Relaxed structures: Fm-3m BaS(100) on P42/mnm MgTa2O6(100)

2 cells of BaS(100) on 1 of MgTa2O6(100), with [011] along [010]; the film is strained by +4.2% and +1.6% in the plane and −0.9% along its normal. The learned potential PET-MAD placed the film on the substrate, for up to three pairs of terminations. DFT then relaxed up to 6 Å on each side of the interface, with the rest of the substrate held and the rest of the film rigid, and the same atoms of each slab alone.

The interface (12 Ba, 8 Mg, 48 O, 12 S and 16 Ta atoms), relaxed in r2SCAN+rVV10:
96
Lattice="4.7057 0 0 0 9.1756 0 0 0 50.4" pbc="T T F"
O 2.824 6.266 6.949
O 2.829 2.908 6.953
O 3.132 0 7.086
Mg 2.354 4.588 7.928
Ta 2.459 1.528 8.057
Ta 2.459 7.645 8.055
O 1.206 9.173 8.673
O 1.237 2.949 8.912
O 1.24 6.227 8.917
O 3.691 1.589 9.467
O 3.742 4.588 9.499
O 3.692 7.586 9.464
Mg 0.037 -0.001 10.343
Ta 0.013 3.071 10.375
Ta 0.014 6.106 10.376
O 0.942 1.605 11.308
O 0.9 4.588 11.264
O 0.941 7.571 11.309
O 3.244 0 11.831
O 3.284 2.977 11.783
O 3.283 6.199 11.783
Ta 2.353 1.539 12.728
Mg 2.353 4.588 12.728
Ta 2.353 7.637 12.728
O 1.456 0 13.625
O 1.403 2.984 13.678
O 1.403 6.192 13.678
O 3.756 1.604 14.131
O 3.756 7.571 14.131
O 3.809 4.588 14.184
Mg 0 0 15.081
Ta 0 3.049 15.081
Ta 0 6.127 15.081
O 0.95 1.604 16.031
O 0.897 4.588 15.978
O 0.95 7.571 16.031
O 3.25 0 16.537
O 3.303 2.984 16.484
O 3.303 6.192 16.484
Ta 2.353 1.539 17.434
Mg 2.353 4.588 17.434
Ta 2.353 7.637 17.434
O 1.456 0 18.331
O 1.403 2.984 18.384
O 1.403 6.192 18.384
O 3.756 1.604 18.837
O 3.756 7.571 18.837
O 3.809 4.588 18.89
Mg 0 0 19.787
Ta 0 3.049 19.787
Ta 0 6.127 19.787
O 0.954 1.636 20.734
O 0.91 4.591 20.66
O 0.987 7.598 20.671
O 3.357 6.207 21.224
O 3.305 0.08 21.286
O 3.3 2.983 21.262
Ta 2.416 7.772 22.015
Mg 2.375 4.606 22.163
Ta 2.242 1.689 22.288
O 1.346 6.191 22.878
O 1.38 9.172 22.955
O 1.223 3.019 23.129
O 3.581 7.562 23.59
O 3.53 1.666 23.784
O 3.584 4.574 23.833
Ta 0.104 6.105 24.219
Mg 4.695 9.116 24.4
Ta 4.611 3.033 24.839
O 0.926 4.65 25.273
O 0.815 1.503 25.36
O 0.682 7.392 25.421
S 3.642 3.243 27.127
Ba 1.371 5.819 27.557
Ba 1.361 0.824 27.705
S 3.623 7.938 27.936
Ba 3.704 3.314 30.822
S 1.343 5.542 30.822
S 1.34 1.092 30.878
Ba 3.707 7.881 30.912
Ba 1.348 1.018 34.023
S 3.701 3.312 34.023
Ba 1.348 5.606 34.023
S 3.701 7.9 34.023
S 1.348 1.018 37.19
Ba 3.701 3.312 37.19
S 1.348 5.606 37.19
Ba 3.701 7.9 37.19
Ba 1.353 1.023 40.371
S 3.699 3.317 40.375
Ba 1.353 5.611 40.371
S 3.699 7.904 40.375
S 1.348 1.018 43.472
Ba 3.703 3.311 43.462
S 1.348 5.606 43.472
Ba 3.703 7.899 43.462

The strained slab of Fm-3m BaS(100) alone (12 Ba and 12 S atoms), relaxed in r2SCAN+rVV10:
24
Lattice="4.7057 0 0 0 9.1756 0 0 0 28.8" pbc="T T F"
Ba 1.378 1.014 6.536
S 3.729 3.311 6.533
Ba 1.378 5.602 6.536
S 3.729 7.899 6.533
S 1.375 1.02 9.629
Ba 3.729 3.31 9.634
S 1.375 5.608 9.629
Ba 3.729 7.898 9.634
Ba 1.376 1.015 12.817
S 3.729 3.309 12.817
Ba 1.376 5.603 12.817
S 3.729 7.897 12.817
S 1.376 1.015 15.984
Ba 3.729 3.309 15.984
S 1.376 5.603 15.984
Ba 3.729 7.897 15.984
Ba 1.381 1.02 19.166
S 3.727 3.313 19.17
Ba 1.381 5.607 19.166
S 3.727 7.901 19.17
S 1.376 1.015 22.267
Ba 3.731 3.308 22.257
S 1.376 5.603 22.267
Ba 3.731 7.896 22.257
